Relaxed surfaces of CdSnCu2S4 (I-42m)

Miller indices refer to the conventional cell with roughly a = 5.6 Å, c = 10.8 Å. A slab's termination, or an adsorbate's site, needn't be the most stable one. Unless it was free, the lattice is the bulk crystal's, which may come from another functional.

A (001) slab with O added as an adsorbate (2 Cd, 4 Cu, 1 O, 8 S and 2 Sn atoms), relaxed in r2SCAN+rVV10 with the first 11 atoms held:
17
Lattice="5.5592 0 0 0 5.5592 0 0 0 25.2054" pbc="T T F"
Cu 0 2.78 7.005
S 3.999 1.343 7.091
S 1.56 4.216 7.091
Cd 0 0 8.621
Sn 2.78 2.78 8.638
S 1.438 1.434 10.163
S 4.122 4.125 10.163
Cu 0 2.78 11.343
Cu 2.78 0 11.362
S 4.217 1.345 12.543
S 1.342 4.214 12.543
Sn 0.033 0.026 14.005
Cd 2.656 2.689 14.162
O 4.667 3.97 14.745
S 0.973 1.424 15.705
Cu 2.4 5.449 16.025
S 3.817 3.912 16.246

A (001) slab with O added as an adsorbate (2 Cd, 4 Cu, 1 O, 8 S and 2 Sn atoms), relaxed in r2SCAN+rVV10 with the first 11 atoms held:
17
Lattice="5.5592 0 0 0 5.5592 0 0 0 25.2054" pbc="T T F"
Cu 0 2.78 7.005
S 3.999 1.343 7.091
S 1.56 4.216 7.091
Cd 0 0 8.621
Sn 2.78 2.78 8.638
S 1.438 1.434 10.163
S 4.122 4.125 10.163
Cu 0 2.78 11.343
Cu 2.78 0 11.362
S 4.217 1.345 12.543
S 1.342 4.214 12.543
Cd 2.837 2.802 14.113
Sn 5.554 5.536 14.062
S 0.891 1.76 15.458
S 4.446 4.046 15.773
Cu 2.377 0.53 16.176
O 3.691 5.008 16.779

A (001) slab with O added as an adsorbate (2 Cd, 4 Cu, 1 O, 8 S and 2 Sn atoms), relaxed in r2SCAN+rVV10 with the first 11 atoms held:
17
Lattice="5.5592 0 0 0 5.5592 0 0 0 25.2054" pbc="T T F"
Cu 0 2.78 7.005
S 3.999 1.343 7.091
S 1.56 4.216 7.091
Cd 0 0 8.621
Sn 2.78 2.78 8.638
S 1.438 1.434 10.163
S 4.122 4.125 10.163
Cu 0 2.78 11.343
Cu 2.78 0 11.362
S 4.217 1.345 12.543
S 1.342 4.214 12.543
Sn 0.094 0.073 14.09
Cd 2.942 2.988 14.053
S 4.641 4.025 15.64
S 1.605 1.388 15.669
Cu 3.045 5.4 15.84
O 0.84 1.821 16.887

A (001) slab with O added as an adsorbate (2 Cd, 4 Cu, 1 O, 8 S and 2 Sn atoms, net moment 0.7 μB), relaxed in r2SCAN+rVV10 with the first 11 atoms held:
17
Lattice="5.5592 0 0 0 5.5592 0 0 0 25.2054" pbc="T T F"
Cu 0 2.78 7.005
S 3.999 1.343 7.091
S 1.56 4.216 7.091
Cd 0 0 8.621
Sn 2.78 2.78 8.638
S 1.438 1.434 10.163
S 4.122 4.125 10.163
Cu 0 2.78 11.343
Cu 2.78 0 11.362
S 4.217 1.345 12.543
S 1.342 4.214 12.543
Cd 2.823 2.886 14.141
Sn 0.121 5.515 14.244
O 1.38 4.436 15.517
S 1.116 1.741 15.645
S 4.204 4.336 15.776
Cu 2.581 0.169 15.946

A (001) slab with S added as an adsorbate (2 Cd, 4 Cu, 9 S and 2 Sn atoms), relaxed in r2SCAN+rVV10 with the first 11 atoms held:
17
Lattice="5.5592 0 0 0 5.5592 0 0 0 25.2054" pbc="T T F"
Cu 0 2.78 7.005
S 3.999 1.343 7.091
S 1.56 4.216 7.091
Cd 0 0 8.621
Sn 2.78 2.78 8.638
S 1.438 1.434 10.163
S 4.122 4.125 10.163
Cu 0 2.78 11.343
Cu 2.78 0 11.362
S 4.217 1.345 12.543
S 1.342 4.214 12.543
Cd 2.612 2.639 14.064
Sn 5.547 5.542 14.071
S 4.516 3.742 15.401
S 1.124 1.393 15.675
Cu 2.497 0.059 16.525
S 4.036 4.416 17.295

A (001) slab with S added as an adsorbate (2 Cd, 4 Cu, 9 S and 2 Sn atoms), relaxed in r2SCAN+rVV10 with the first 11 atoms held:
17
Lattice="5.5592 0 0 0 5.5592 0 0 0 25.2054" pbc="T T F"
Cu 0 2.78 7.005
S 3.999 1.343 7.091
S 1.56 4.216 7.091
Cd 0 0 8.621
Sn 2.78 2.78 8.638
S 1.438 1.434 10.163
S 4.122 4.125 10.163
Cu 0 2.78 11.343
Cu 2.78 0 11.362
S 4.217 1.345 12.543
S 1.342 4.214 12.543
Sn 0.036 0.064 14.061
Cd 2.848 2.809 14.109
S 1.39 1.346 15.529
S 4.173 4.417 15.797
Cu 1.974 4.88 16.273
S 0.174 3.89 17.113

A (001) slab (2 Cd, 4 Cu, 8 S and 2 Sn atoms), relaxed in r2SCAN+rVV10 with the first 11 atoms held:
16
Lattice="5.5592 0 0 0 5.5592 0 0 0 25.2054" pbc="T T F"
Cu 0 2.78 7.005
S 3.999 1.343 7.091
S 1.56 4.216 7.091
Cd 0 0 8.621
Sn 2.78 2.78 8.638
S 1.438 1.434 10.163
S 4.122 4.125 10.163
Cu 0 2.78 11.343
Cu 2.78 0 11.362
S 4.217 1.345 12.543
S 1.342 4.214 12.543
Sn 0.005 0.007 14.063
Cd 2.788 2.789 14.08
S 1.228 1.444 15.606
S 4.345 4.132 15.61
Cu 2.782 0.003 15.695

A (001) slab (2 Cd, 4 Cu, 8 S and 2 Sn atoms), relaxed in HSE06+D4 with the first 11 atoms held:
16
Lattice="5.5592 0 0 0 5.5592 0 0 0 25.2054" pbc="T T F"
Cu 0 2.78 7.005
S 3.999 1.343 7.091
S 1.56 4.216 7.091
Cd 0 0 8.621
Sn 2.78 2.78 8.638
S 1.438 1.434 10.163
S 4.122 4.125 10.163
Cu 0 2.78 11.343
Cu 2.78 0 11.362
S 4.217 1.345 12.543
S 1.342 4.214 12.543
Sn 0 0 14.024
Cd 2.78 2.78 14.055
S 1.204 1.434 15.549
S 4.356 4.125 15.549
Cu 2.78 0 15.73

A (001) slab with O added as an adsorbate (2 Cd, 4 Cu, 1 O, 8 S and 2 Sn atoms), relaxed in HSE06+D4 with the first 11 atoms held:
17
Lattice="5.5592 0 0 0 5.5592 0 0 0 25.2054" pbc="T T F"
Cu 0 2.78 7.005
S 3.999 1.343 7.091
S 1.56 4.216 7.091
Cd 0 0 8.621
Sn 2.78 2.78 8.638
S 1.438 1.434 10.163
S 4.122 4.125 10.163
Cu 0 2.78 11.343
Cu 2.78 0 11.362
S 4.217 1.345 12.543
S 1.342 4.214 12.543
Sn 0.039 0.032 13.967
Cd 2.584 2.646 14.131
O 4.905 3.941 14.803
S 1.004 1.332 15.689
Cu 2.457 5.349 15.973
S 3.839 3.734 16.079

A (001) slab with S added as an adsorbate (2 Cd, 4 Cu, 9 S and 2 Sn atoms), relaxed in HSE06+D4 with the first 11 atoms held:
17
Lattice="5.5592 0 0 0 5.5592 0 0 0 25.2054" pbc="T T F"
Cu 0 2.78 7.005
S 3.999 1.343 7.091
S 1.56 4.216 7.091
Cd 0 0 8.621
Sn 2.78 2.78 8.638
S 1.438 1.434 10.163
S 4.122 4.125 10.163
Cu 0 2.78 11.343
Cu 2.78 0 11.362
S 4.217 1.345 12.543
S 1.342 4.214 12.543
Sn 0.003 0.002 14.023
Cd 2.621 2.655 14.048
S 4.518 3.798 15.34
S 1.101 1.413 15.609
Cu 2.479 0.1 16.533
S 4.086 4.465 17.236
